Relaxed structures from a DFT study of HCO adsorbed on Ir(111) precovered with 1.9 (MeCp) per nm²

They can include metastable forms and reference structures, such as a clean host or a free molecule. Learned potentials proposed many of the starting structures, and made any amorphous part.

A slab (C18H21Ir150), relaxed in rev-vdW-DF2 with the first 100 atoms held:
189
Lattice="13.643 0 0 -6.8215 11.8152 0 0 0 27.5" pbc="T T F"
Ir 1.364 0.788 6
Ir 4.093 0.788 6
Ir 6.821 0.788 6
Ir 9.55 0.788 6
Ir 12.279 0.788 6
Ir 0 3.151 6
Ir 2.729 3.151 6
Ir 5.457 3.151 6
Ir 8.186 3.151 6
Ir 10.914 3.151 6
Ir -1.364 5.514 6
Ir 1.364 5.514 6
Ir 4.093 5.514 6
Ir 6.822 5.514 6
Ir 9.55 5.514 6
Ir -2.729 7.877 6
Ir 0 7.877 6
Ir 2.729 7.877 6
Ir 5.457 7.877 6
Ir 8.186 7.877 6
Ir -4.093 10.24 6
Ir -1.364 10.24 6
Ir 1.364 10.24 6
Ir 4.093 10.24 6
Ir 6.822 10.24 6
Ir 0 0 8.228
Ir 2.729 0 8.228
Ir 5.457 0 8.228
Ir 8.186 0 8.228
Ir 10.914 0 8.228
Ir -1.364 2.363 8.228
Ir 1.364 2.363 8.228
Ir 4.093 2.363 8.228
Ir 6.822 2.363 8.228
Ir 9.55 2.363 8.228
Ir -2.729 4.726 8.228
Ir 0 4.726 8.228
Ir 2.729 4.726 8.228
Ir 5.457 4.726 8.228
Ir 8.186 4.726 8.228
Ir -4.093 7.089 8.228
Ir -1.364 7.089 8.228
Ir 1.364 7.089 8.228
Ir 4.093 7.089 8.228
Ir 6.821 7.089 8.228
Ir -5.457 9.452 8.228
Ir -2.729 9.452 8.228
Ir 0 9.452 8.228
Ir 2.729 9.452 8.228
Ir 5.457 9.452 8.228
Ir 0 1.575 10.456
Ir 2.729 1.575 10.456
Ir 5.457 1.575 10.456
Ir 8.186 1.575 10.456
Ir 10.914 1.575 10.456
Ir -1.364 3.938 10.456
Ir 1.364 3.938 10.456
Ir 4.093 3.938 10.456
Ir 6.822 3.938 10.456
Ir 9.55 3.938 10.456
Ir -2.729 6.301 10.456
Ir 0 6.301 10.456
Ir 2.729 6.301 10.456
Ir 5.457 6.301 10.456
Ir 8.186 6.301 10.456
Ir -4.093 8.665 10.456
Ir -1.364 8.665 10.456
Ir 1.364 8.665 10.456
Ir 4.093 8.665 10.456
Ir 6.821 8.665 10.456
Ir -5.457 11.027 10.456
Ir -2.729 11.027 10.456
Ir 0 11.027 10.456
Ir 2.729 11.027 10.456
Ir 5.457 11.027 10.456
Ir 1.364 0.788 12.684
Ir 4.093 0.788 12.684
Ir 6.821 0.788 12.684
Ir 9.55 0.788 12.684
Ir 12.279 0.788 12.684
Ir 0 3.151 12.684
Ir 2.729 3.151 12.684
Ir 5.457 3.151 12.684
Ir 8.186 3.151 12.684
Ir 10.914 3.151 12.684
Ir -1.364 5.514 12.684
Ir 1.364 5.514 12.684
Ir 4.093 5.514 12.684
Ir 6.822 5.514 12.684
Ir 9.55 5.514 12.684
Ir -2.729 7.877 12.684
Ir 0 7.877 12.684
Ir 2.729 7.877 12.684
Ir 5.457 7.877 12.684
Ir 8.186 7.877 12.684
Ir -4.093 10.24 12.684
Ir -1.364 10.24 12.684
Ir 1.364 10.24 12.684
Ir 4.093 10.24 12.684
Ir 6.822 10.24 12.684
Ir 0.004 0.003 14.916
Ir 5.453 -0.001 14.893
Ir 8.186 -0.001 14.892
Ir -1.348 2.363 14.918
Ir 1.356 2.356 14.905
Ir 4.084 2.377 14.919
Ir 6.819 2.375 14.898
Ir 9.553 2.365 14.892
Ir -2.734 4.745 14.914
Ir 0 4.732 14.901
Ir 2.743 4.72 14.909
Ir 5.454 4.729 14.911
Ir 8.18 4.727 14.896
Ir -4.084 7.082 14.909
Ir -1.369 7.091 14.911
Ir 1.356 7.085 14.906
Ir 4.109 7.082 14.91
Ir 6.807 7.087 14.913
Ir -2.72 9.443 14.9
Ir -0.017 9.445 14.912
Ir 2.731 9.449 14.893
Ir -5.451 9.472 14.922
Ir 5.463 9.456 14.898
Ir -4.108 11.807 14.908
Ir 4.105 11.813 14.901
Ir 2.706 6.322 17.048
Ir 8.195 6.304 17.049
Ir -4.104 8.675 17.046
Ir 5.46 1.538 17.054
Ir 2.744 1.575 17.054
Ir 8.192 1.568 17.076
Ir 10.875 1.587 17.053
Ir -1.368 3.927 17.057
Ir 1.353 3.95 17.06
Ir 6.846 3.921 17.146
Ir 9.537 3.921 17.071
Ir 1.397 8.688 17.054
Ir 4.078 8.684 17.072
Ir 6.819 8.652 17.053
Ir -2.712 11.037 17.062
Ir 2.719 11.028 17.077
Ir 0.003 11.053 17.08
Ir 0.026 6.29 17.157
Ir 5.432 11.013 17.154
Ir -0.016 1.606 17.259
Ir 4.077 3.917 17.268
Ir -2.752 6.283 17.275
Ir 5.461 6.325 17.276
Ir -1.35 8.694 17.268
Ir -5.45 11.002 17.313
C 6.371 4.196 19.208
C -0.476 6.578 19.212
C 5.943 11.337 19.201
C 1.451 0.052 19.327
C 12.933 1.006 19.26
C 0.69 1.331 19.303
C 4.979 3.63 19.256
C 4.01 4.691 19.311
C 6.157 5.683 19.259
C -1.872 6.018 19.258
C 4.751 5.986 19.312
C -2.836 7.085 19.309
C -0.683 8.067 19.257
C -2.087 8.374 19.308
C 7.333 10.775 19.336
H 12.144 1.654 19.646
H 1.097 2.246 19.737
H 4.806 2.63 19.658
H -2.054 5.023 19.673
H 6.932 6.332 19.674
H 0.091 8.721 19.666
H 6.9 8.694 19.732
H 3.023 4.599 19.763
H 4.33 6.886 19.762
H -3.826 6.995 19.759
H -2.498 9.282 19.752
H 5.168 10.895 19.843
H -4.377 11.807 19.777
H 7.48 2.533 20.048
H 8.367 4.071 20.044
H -5.051 9.164 20.049
H 0.617 4.922 20.077
H 1.499 6.473 20.089
C 7.549 9.504 20.108
C 7.373 3.619 20.189
C 0.508 6.01 20.214
H 7.047 3.81 21.23
H 0.162 6.199 21.248
H 7.29 9.68 21.169
